Relaxed surfaces of CdLiAl3As4 (P-43m)

Miller indices refer to the conventional cell with roughly a = 5.8 Å. A slab's termination, or an adsorbate's site, needn't be the most stable one. Unless it was free, the lattice is the bulk crystal's, which may come from another functional.

A (110) slab (9 Al, 12 As, 3 Cd and 3 Li atoms), relaxed in r2SCAN with the first 9 atoms held:
27
Lattice="5.8483 0 0 0 8.2708 0 0 0 24.7756" pbc="T T F"
Al 0 0 11.325
Li 2.924 0 11.325
As 4.346 2.011 11.325
Cd 0 4.135 11.325
As 4.346 6.26 11.325
As 1.502 0 13.336
Al 2.924 2.068 13.393
Al 2.924 6.203 13.393
As 1.502 4.135 13.45
Li 2.63 4.135 6.696
As 4.21 2.204 7.112
As 4.21 6.067 7.112
Cd 5.428 0 7.589
Al 5.389 4.135 7.908
Al 2.953 2.058 9.218
As 1.581 4.135 9.189
Al 2.953 6.213 9.218
As 1.514 0 9.3
As 4.393 2.081 15.426
As 4.393 6.19 15.426
Al 0.003 4.135 15.478
Li 2.967 4.135 15.474
Cd 0.201 0 15.694
Al 2.58 1.982 17.091
Al 2.58 6.289 17.091
As 1.382 4.135 17.547
As 1.569 0 18.002

A (110) slab (9 Al, 12 As, 3 Cd and 3 Li atoms), relaxed in r2SCAN:
27
Lattice="5.8483 0 0 0 8.2708 0 0 0 26.7862" pbc="T T F"
As 1.184 0.238 7.091
Li 2.581 6.438 7.272
Al 2.826 0.555 8.695
Al 0.081 0.215 9.234
As 4.253 6.667 9.213
As 4.468 2.2 9.358
Cd 5.602 4.499 9.524
As 1.665 0.29 11.219
Al 3.073 2.328 11.35
As 1.621 4.422 11.345
Al 3.045 6.526 11.333
Cd 0.136 0.325 13.393
As 4.46 2.442 13.393
Al 0.119 4.436 13.393
Li 3.035 4.448 13.393
As 4.476 6.447 13.393
Al 3.073 2.328 15.437
As 1.621 4.422 15.441
Al 3.045 6.526 15.453
As 1.665 0.29 15.567
Cd 5.602 4.499 17.262
As 4.468 2.2 17.428
Al 0.081 0.215 17.552
As 4.253 6.667 17.573
Al 2.826 0.555 18.091
Li 2.581 6.438 19.514
As 1.184 0.238 19.695

A (211) slab (15 Al, 20 As, 5 Cd and 5 Li atoms), relaxed in r2SCAN with the first 13 atoms held:
45
Lattice="8.2708 0 0 0 10.1296 0 0 0 26.3508" pbc="T T F"
Al 2.068 0 11.998
Al 6.203 0 11.998
As 2.011 2.509 11.965
As 6.26 2.509 11.965
Al 0 3.377 13.192
Cd 4.135 3.377 13.192
As 4.135 5.979 13.192
Li 4.135 8.441 13.192
As 0 5.886 13.258
Al 2.068 6.753 14.386
Al 6.203 6.753 14.386
As 2.125 9.262 14.353
As 6.146 9.262 14.353
As 6.671 9.267 6.986
Li 4.285 5.267 7.829
As 4.169 2.768 8.277
As 0.075 2.874 8.336
Al 7.934 0.542 8.432
Cd 4.752 0.299 8.512
Al 6.957 7.944 8.903
As 2.308 5.915 9.339
Al 6.186 3.358 9.544
Al 2.219 3.458 9.614
As 6.095 5.886 9.691
Li 0.037 1.885 10.713
As 8.22 9.388 10.654
Cd 0.275 6.408 10.768
Al 4.057 6.72 10.815
As 4.11 9.26 10.816
As 0.003 2.504 15.516
Li 8.168 4.985 15.56
Al 4.142 10.127 15.638
As 4.235 2.491 15.728
Cd 0.04 9.941 15.834
Al 2.121 3.477 16.16
As 6.181 5.803 16.729
As 1.972 5.863 16.761
Al 6.311 3.254 16.985
Al 8.135 7.033 17.503
Cd 4.12 7.154 17.565
As 4.129 9.619 18.018
Al 6.425 0.219 18.434
As 0.265 9.167 18.389
Li 4.094 1.94 18.736
As 6.529 2.487 19.195

A (210) slab (12 Al, 16 As, 4 Cd and 4 Li atoms), relaxed in r2SCAN with the first 14 atoms held:
36
Lattice="5.8483 0 0 0 13.0773 0 0 0 25.4776" pbc="T T F"
As 1.502 7.174 10.513
Cd 0 2.615 11.113
Al 2.924 9.154 11.113
As 1.502 11.134 11.713
As 4.346 4.631 11.785
Al 2.924 0 12.421
Al 0 6.539 12.421
Li 2.924 6.539 12.421
As 1.502 1.944 13.129
As 4.346 8.446 13.057
Al 2.924 3.923 13.729
Cd 0 10.462 13.729
As 1.502 5.903 14.328
As 4.346 12.478 14.401
Al 2.332 10.346 7.745
As 1.325 12.559 7.823
Cd 0.643 8.469 8.357
As 1.388 3.411 8.813
Al 2.527 1.329 8.963
As 4.315 9.824 9.123
Li 2.926 11.833 9.815
Al 5.82 11.774 9.785
Al 2.585 4.951 10.152
As 4.341 0.616 10.443
Al 5.738 1.329 15.046
Al 3.021 7.815 15.03
Li 2.683 1.303 15.337
As 4.217 3.176 15.703
As 1.7 9.738 15.749
Cd 5.378 5.404 16.025
Al 2.92 11.828 16.373
Al 5.401 9.69 16.845
As 0.953 0.239 17.122
As 4.324 7.513 17.148
Li 1.774 7.812 17.625
As 4.948 11.779 17.931

A (221) slab (18 Al, 24 As, 6 Cd and 6 Li atoms), relaxed in r2SCAN with the first 21 atoms held:
54
Lattice="8.2708 0 0 4.1354 12.4062 0 0 0 26.0767" pbc="T T F"
Li 4.135 0 11.089
Al 2.068 6.203 11.089
Al 6.203 6.203 11.089
As 2.125 1.34 11.563
As 6.146 1.34 11.563
Al 4.135 2.757 12.064
Cd 8.271 2.757 12.064
As 8.271 10.396 12.511
As 4.135 10.358 12.618
Li 4.135 5.514 13.038
Al 6.203 11.717 13.038
Al 10.338 11.717 13.038
As 6.146 6.854 13.512
As 10.396 6.854 13.512
Al 4.135 8.271 14.013
Cd 8.271 8.271 14.013
As 4.135 3.503 14.46
As 8.271 3.465 14.568
Al 2.068 4.825 14.988
Al 6.203 4.825 14.988
Li 4.135 11.028 14.988
Li 8.271 0.949 6.638
As 1.912 2.482 7.601
As 6.359 2.482 7.601
Cd 4.135 3.435 8.434
Li 8.271 6.846 8.526
As 4.135 11.691 8.57
Al 8.271 3.334 8.743
As 8.271 11.586 8.659
Al 2.053 0.51 9.112
Al 6.218 0.51 9.112
As 6.342 8.096 9.596
As 10.199 8.096 9.596
Cd 4.135 9.468 9.884
Al 8.271 9.558 10.101
As 8.271 4.928 10.589
As 4.135 4.833 10.675
As 2.06 0.036 15.494
As 6.211 0.036 15.494
Al 8.271 1.371 16.018
Cd 4.135 1.547 16.246
As 4.135 9.071 16.545
Al 6.296 10.282 16.534
Al 10.245 10.282 16.534
As 8.271 8.926 16.77
Li 8.271 4.047 16.935
As 1.964 5.417 17.505
As 6.307 5.417 17.505
Cd 4.135 6.705 17.511
Al 8.271 6.821 18.178
Al 2.154 3.149 18.431
Al 6.117 3.149 18.431
As 8.271 1.908 18.462
As 4.135 1.9 18.929

A (110) slab (18 Al, 24 As, 6 Cd and 6 Li atoms), relaxed in r2SCAN:
54
Lattice="8.2708 0 0 0 11.6967 0 0 0 26.9004" pbc="T T F"
As 0 10.07 6.736
As 4.135 10.391 7.288
Al 2.016 9.228 7.674
Al 6.255 9.228 7.674
Li 4.135 2.856 8.599
Cd 0 11.687 8.956
As 2.147 1.464 9.202
As 6.123 1.464 9.202
As 2.131 7.369 9.349
As 6.14 7.369 9.349
Li 4.135 8.899 9.352
Al 4.135 0.071 9.466
Cd 0 6.017 9.794
Al 4.135 6.115 9.925
As 4.135 4.099 11.168
Al 2.032 2.677 11.264
Al 6.238 2.677 11.264
As 0 10.196 11.342
As 4.135 10.144 11.448
As 0 4.157 11.483
Al 2.059 8.785 11.491
Al 6.212 8.785 11.491
Cd 4.135 5.734 13.278
As 2.009 1.405 13.448
As 6.262 1.405 13.448
Li 0 8.68 13.364
Al 0 11.592 13.408
Li 0 2.832 13.536
Al 0 5.744 13.493
As 2.009 7.253 13.452
As 6.262 7.253 13.452
Cd 4.135 11.582 13.622
Al 2.059 2.936 15.409
Al 6.212 2.936 15.409
As 0 10.005 15.418
As 4.135 4.296 15.452
As 0 4.348 15.558
Al 2.032 8.525 15.637
Al 6.238 8.525 15.637
As 4.135 9.947 15.733
Al 4.135 0.267 16.975
Cd 0 0.168 17.106
Al 4.135 5.919 17.434
Li 4.135 3.051 17.548
As 2.131 1.521 17.551
As 6.14 1.521 17.551
As 2.147 7.312 17.699
As 6.123 7.312 17.699
Cd 0 5.838 17.945
Li 4.135 8.705 18.301
Al 2.016 3.379 19.226
Al 6.255 3.379 19.226
As 4.135 4.543 19.613
As 0 4.222 20.164
